Relaxed structures: Pbcn BiVO4(010) on Cm AlGa3N4(010) [wurtzite (11-20)]

2 cells of BiVO4(010) on 1 of AlGa3N4(010), with [001] along [001]; the film is strained by +4.2% and +2.5% in the plane and −2.1% along its normal. The learned potential PET-MAD placed the film on the substrate, for up to three pairs of terminations. DFT then relaxed up to 6 Å on each side of the interface, with the rest of the substrate held and the rest of the film rigid, and the same atoms of each slab alone.

The interface (12 Al, 16 Bi, 36 Ga, 48 N, 64 O and 16 V atoms), relaxed in r2SCAN+rVV10:
192
Lattice="5.4754 0 0 0.0009 10.2742 0 0 0 56" pbc="T T F"
N 0.877 0.645 7.518
N 2.756 3.216 7.626
N 0.904 5.853 7.56
N 2.712 8.364 7.573
Ga 1.083 2.449 7.782
Ga 2.538 5.029 7.767
Al 1.093 7.612 7.801
Ga 2.558 10.172 7.77
Ga 5.45 0.002 9.086
N 3.646 0.691 9.126
Al 3.665 2.589 9.118
N 5.436 3.203 9.136
Ga 5.462 5.155 9.087
N 3.65 5.781 9.128
Ga 3.67 7.72 9.097
N 0.036 8.324 9.151
Ga 2.737 0.014 10.743
N 0.9 0.633 10.707
Ga 0.919 2.582 10.744
N 2.783 3.173 10.725
Ga 2.731 5.136 10.737
N 0.909 5.814 10.712
Al 0.922 7.716 10.743
N 2.714 8.336 10.72
N 3.658 0.689 12.3
Al 3.653 2.587 12.3
N 5.441 3.205 12.3
Ga 0.01 5.158 12.3
N 3.652 5.774 12.3
Ga 3.652 7.718 12.3
N 0.042 8.312 12.3
Ga 0.001 10.273 12.3
Ga 2.747 0.021 13.881
N 0.914 0.637 13.881
Ga 0.914 2.581 13.881
N 2.779 3.175 13.881
Ga 2.738 5.136 13.881
N 0.921 5.827 13.881
Al 0.916 7.724 13.881
N 2.704 8.342 13.881
N 3.658 0.689 15.462
Al 3.653 2.587 15.462
N 5.441 3.205 15.462
Ga 0.01 5.158 15.462
N 3.652 5.774 15.462
Ga 3.652 7.718 15.462
N 0.042 8.312 15.462
Ga 0.001 10.273 15.462
Ga 2.747 0.021 17.043
N 0.914 0.637 17.043
Ga 0.914 2.581 17.043
N 2.779 3.175 17.043
Ga 2.738 5.136 17.043
N 0.921 5.827 17.043
Al 0.916 7.724 17.043
N 2.704 8.342 17.043
N 3.658 0.689 18.623
Al 3.653 2.587 18.623
N 5.441 3.205 18.623
Ga 0.01 5.158 18.623
N 3.652 5.774 18.623
Ga 3.652 7.718 18.623
N 0.042 8.312 18.623
Ga 0.001 10.273 18.623
Ga 2.745 0.021 20.204
N 0.915 0.64 20.198
Ga 0.916 2.584 20.198
N 2.776 3.179 20.194
Ga 2.738 5.139 20.216
N 0.919 5.822 20.205
Al 0.917 7.721 20.197
N 2.705 8.345 20.199
N 3.653 0.687 21.803
Al 3.66 2.596 21.764
N 5.447 3.206 21.765
Ga 5.475 5.153 21.779
N 3.636 5.776 21.82
Ga 3.652 7.72 21.773
N 0.034 8.313 21.758
Ga 5.473 10.267 21.765
N 0.903 0.654 23.342
N 2.771 3.187 23.324
N 2.68 8.348 23.346
Ga 2.718 0.016 23.367
Ga 0.922 2.595 23.372
Ga 2.709 5.146 23.423
N 0.892 5.827 23.367
Al 0.898 7.722 23.364
Al 3.704 2.633 24.841
N 5.463 8.343 24.845
N 5.456 3.21 24.893
Ga 5.4 5.104 24.883
Ga 3.679 7.682 24.853
Ga 5.439 10.219 24.855
N 3.618 0.723 25.019
N 3.575 5.771 25.082
O 1.074 0.54 26.302
O 3.17 3.423 26.33
O 1.052 5.679 26.338
O 3.168 8.674 26.399
V 2.737 0.054 26.609
V 2.577 5.01 26.851
Bi 0.061 2.548 27.44
Bi 0.043 7.729 27.502
O 3.501 0.904 27.806
O 3.407 6.019 27.852
O 1.625 3.878 28.26
O 1.518 8.985 28.409
O 4.493 3.738 29.07
O 0.732 6.388 29.137
O 4.456 8.864 29.137
O 0.808 1.286 29.155
V 0.003 4.97 29.889
V 0.06 10.104 29.885
Bi 2.527 2.681 30.012
Bi 2.526 7.851 30.001
O 4.456 0.521 30.93
O 1.159 4.189 30.928
O 4.419 5.625 30.969
O 1.162 9.359 31
O 1.652 1.668 32.195
O 3.787 3.122 32.197
O 1.652 6.805 32.195
O 3.787 8.259 32.197
Bi 5.453 4.958 33.156
Bi 5.453 10.095 33.156
V 2.721 2.391 33.259
V 2.722 7.528 33.259
O 3.642 1.089 34.098
O 1.794 3.68 34.108
O 3.642 6.226 34.098
O 1.794 8.817 34.108
O 0.903 1.088 34.87
O 4.531 3.682 34.86
O 0.903 6.225 34.87
O 4.532 8.819 34.86
V 5.46 2.392 35.707
V 5.46 7.529 35.707
Bi 2.714 4.956 35.811
Bi 2.715 10.093 35.811
O 4.391 1.67 36.773
O 1.052 3.123 36.769
O 4.391 6.807 36.773
O 1.052 8.26 36.769
O 1.64 0.593 38.035
O 3.796 4.19 38.035
O 1.641 5.73 38.035
O 3.796 9.327 38.035
Bi 5.448 2.396 38.981
Bi 5.449 7.533 38.981
V 2.72 4.964 39.075
V 2.72 10.101 39.075
O 3.609 1.122 39.926
O 1.829 3.678 39.938
O 3.61 6.259 39.926
O 1.83 8.816 39.938
O 0.871 1.12 40.715
O 4.568 3.679 40.706
O 0.871 6.258 40.715
O 4.569 8.816 40.706
V 5.46 4.963 41.569
V 5.46 10.1 41.569
Bi 2.709 2.402 41.66
Bi 2.709 7.54 41.66
O 4.382 0.591 42.611
O 1.061 4.186 42.607
O 4.383 5.728 42.611
O 1.062 9.324 42.607
O 1.657 1.658 43.883
O 3.837 3.123 43.866
O 1.658 6.795 43.883
O 3.837 8.26 43.866
V 2.756 2.381 44.902
Bi 5.421 4.954 44.86
V 2.756 7.518 44.902
Bi 5.421 10.091 44.86
O 3.609 1.049 45.735
O 1.839 3.712 45.721
O 3.61 6.186 45.735
O 1.84 8.849 45.721
O 4.522 3.658 46.533
O 4.522 8.796 46.533
O 0.893 1.038 46.615
O 0.893 6.175 46.615
Bi 2.632 4.875 47.399
Bi 2.632 10.012 47.399
V 0.01 2.418 47.469
V 0.01 7.555 47.469
O 1.166 3.265 48.345
O 1.167 8.402 48.345
O 4.423 1.744 48.486
O 4.424 6.881 48.486

The strained slab of Pbcn BiVO4(010) alone (16 Bi, 64 O and 16 V atoms), relaxed in r2SCAN+rVV10:
96
Lattice="5.4754 0 0 0.0009 10.2742 0 0 0 35.84" pbc="T T F"
O 1.629 0.474 6.853
O 1.629 5.611 6.853
O 3.855 4.09 6.983
O 3.856 9.228 6.983
Bi 5.327 2.465 7.934
V 2.703 4.934 7.859
Bi 5.328 7.602 7.934
V 2.704 10.072 7.859
O 3.588 1.178 8.713
O 3.588 6.316 8.713
O 1.745 3.695 8.8
O 1.746 8.832 8.8
O 0.819 1.18 9.588
O 4.546 3.631 9.602
O 0.819 6.317 9.589
O 4.546 8.768 9.602
V 5.453 4.969 10.418
V 5.454 10.106 10.418
Bi 2.638 2.402 10.464
Bi 2.638 7.539 10.464
O 4.347 0.538 11.438
O 4.348 5.675 11.438
O 1.07 4.244 11.454
O 1.071 9.381 11.454
O 1.613 1.664 12.711
O 3.748 3.118 12.712
O 1.613 6.801 12.711
O 3.748 8.255 12.712
Bi 5.414 4.954 13.672
Bi 5.414 10.091 13.672
V 2.682 2.387 13.775
V 2.683 7.524 13.775
O 3.602 1.085 14.614
O 1.754 3.676 14.624
O 3.603 6.222 14.614
O 1.755 8.813 14.624
O 0.864 1.084 15.385
O 4.492 3.677 15.375
O 0.864 6.221 15.385
O 4.493 8.814 15.375
V 5.421 2.388 16.223
V 5.421 7.525 16.223
Bi 2.675 4.952 16.327
Bi 2.675 10.089 16.327
O 4.351 1.666 17.289
O 1.012 3.118 17.285
O 4.352 6.803 17.289
O 1.013 8.255 17.285
O 1.601 0.589 18.55
O 3.757 4.186 18.551
O 1.601 5.726 18.55
O 3.757 9.323 18.551
Bi 5.409 2.391 19.497
Bi 5.41 7.528 19.497
V 2.681 4.96 19.59
V 2.681 10.097 19.59
O 3.57 1.117 20.442
O 3.57 6.255 20.442
O 1.79 3.674 20.453
O 1.791 8.811 20.453
O 0.832 1.116 21.23
O 4.529 3.675 21.221
O 0.832 6.253 21.23
O 4.529 8.812 21.221
V 5.42 4.958 22.084
V 5.421 10.096 22.084
Bi 2.669 2.398 22.176
Bi 2.67 7.535 22.176
O 4.343 0.587 23.127
O 1.022 4.182 23.123
O 4.344 5.724 23.127
O 1.023 9.319 23.123
O 1.618 1.653 24.399
O 3.798 3.119 24.381
O 1.618 6.79 24.399
O 3.798 8.256 24.381
V 2.717 2.376 25.418
Bi 5.381 4.949 25.376
V 2.717 7.513 25.418
Bi 5.382 10.086 25.376
O 1.8 3.707 26.237
O 1.801 8.845 26.237
O 3.57 1.044 26.251
O 3.571 6.182 26.251
O 4.483 3.654 27.049
O 4.483 8.791 27.049
O 0.854 1.034 27.131
O 0.854 6.171 27.131
Bi 2.592 4.871 27.914
Bi 2.593 10.008 27.914
V 5.446 2.414 27.984
V 5.447 7.551 27.984
O 1.127 3.261 28.861
O 1.128 8.398 28.861
O 4.384 1.74 29.002
O 4.385 6.877 29.002
